Relaxed structures: P-4m2 Si3Ge(112) [diamond structure (110)] on Pbca HfO2(010)

2 cells of Si3Ge(112) on 3 of HfO2(010), with [1-10] along [001]; the film is strained by −2.6% and −4.7% in the plane and +2.7% along its normal. The learned potential PET-MAD placed the film on the substrate, for up to three pairs of terminations. DFT then relaxed up to 6 Å on each side of the interface, with the rest of the substrate held and the rest of the film rigid, and the same atoms of each slab alone.

The strained slab of P-4m2 Si3Ge(112) [diamond structure (110)] alone (Ge24H8Si72), relaxed in r2SCAN+rVV10:
104
Lattice="0 5.2138 0 -15.1111 0 0 0 0 38.4" pbc="T T F"
Ge -9.907 3.989 7.422
Ge -2.353 3.988 7.423
Si -13.728 3.891 7.62
Si -6.174 3.892 7.619
Si -11.786 2.845 8.334
Si -4.232 2.845 8.333
Si -8.075 2.79 8.365
Si -0.52 2.79 8.366
Si -13.723 4.924 9.747
Si -6.168 4.925 9.746
Si -9.9 4.837 9.779
Si -2.346 4.837 9.78
Ge -11.789 1.066 9.877
Si -8.06 1.054 9.898
Ge -4.235 1.067 9.877
Si -0.505 1.054 9.899
Ge -13.701 3.698 11.82
Si -9.923 3.667 11.831
Ge -6.145 3.699 11.82
Si -2.368 3.667 11.832
Si -11.797 2.322 11.892
Si -8.049 2.316 11.865
Si -4.242 2.322 11.892
Si -0.494 2.316 11.866
Si -11.807 1.058 13.844
Si -4.252 1.058 13.844
Si -9.952 4.904 13.835
Si -2.397 4.904 13.835
Ge -8.044 1.045 13.857
Ge -0.489 1.045 13.857
Si -13.675 4.932 13.864
Si -6.119 4.932 13.864
Si -11.832 2.297 15.826
Si -4.277 2.297 15.826
Si -13.687 3.664 15.834
Ge -9.924 3.652 15.847
Si -6.132 3.664 15.834
Ge -2.369 3.652 15.847
Si -7.999 2.325 15.854
Si -0.444 2.325 15.854
Ge -11.804 1.045 17.838
Ge -4.249 1.045 17.838
Si -8.012 1.058 17.825
Si -0.456 1.058 17.825
Si -13.712 4.904 17.816
Si -9.88 4.932 17.845
Si -6.157 4.904 17.816
Si -2.324 4.932 17.845
Si -11.76 2.325 19.835
Si -8.037 2.297 19.807
Si -4.204 2.325 19.835
Si -0.481 2.297 19.807
Ge -13.684 3.652 19.828
Si -9.892 3.664 19.815
Ge -6.129 3.652 19.828
Si -2.336 3.664 19.815
Ge -8.009 1.045 21.819
Ge -0.453 1.045 21.819
Si -11.772 1.058 21.806
Si -4.216 1.058 21.806
Si -13.64 4.932 21.826
Si -9.917 4.904 21.798
Si -6.084 4.932 21.826
Si -2.361 4.904 21.798
Si -11.797 2.297 23.788
Si -7.964 2.325 23.817
Si -4.241 2.297 23.788
Si -0.409 2.325 23.817
Si -13.652 3.664 23.797
Ge -9.889 3.652 23.81
Si -6.096 3.664 23.797
Ge -2.333 3.652 23.81
Ge -11.781 1.044 25.793
Ge -4.225 1.044 25.793
Si -7.992 1.059 25.78
Si -0.436 1.059 25.78
Si -13.691 4.914 25.767
Si -9.858 4.93 25.806
Si -6.135 4.914 25.767
Si -2.302 4.93 25.806
Si -11.753 2.321 27.785
Si -8.021 2.301 27.758
Si -4.198 2.321 27.785
Si -0.466 2.301 27.758
Ge -13.672 3.671 27.782
Si -9.883 3.665 27.762
Ge -6.116 3.671 27.782
Si -2.327 3.665 27.762
Si -11.761 1.061 29.747
Si -4.206 1.061 29.747
Si -9.912 4.896 29.745
Si -2.357 4.896 29.745
Ge -8.017 1.05 29.77
Ge -0.462 1.05 29.77
Si -13.643 4.949 29.78
Si -6.088 4.949 29.78
H -11.732 1.991 30.917
H -8.044 2.036 30.947
H -4.177 1.991 30.917
H -0.488 2.036 30.947
H -13.644 3.99 30.923
H -9.924 3.951 30.9
H -6.088 3.99 30.923
H -2.368 3.951 30.9
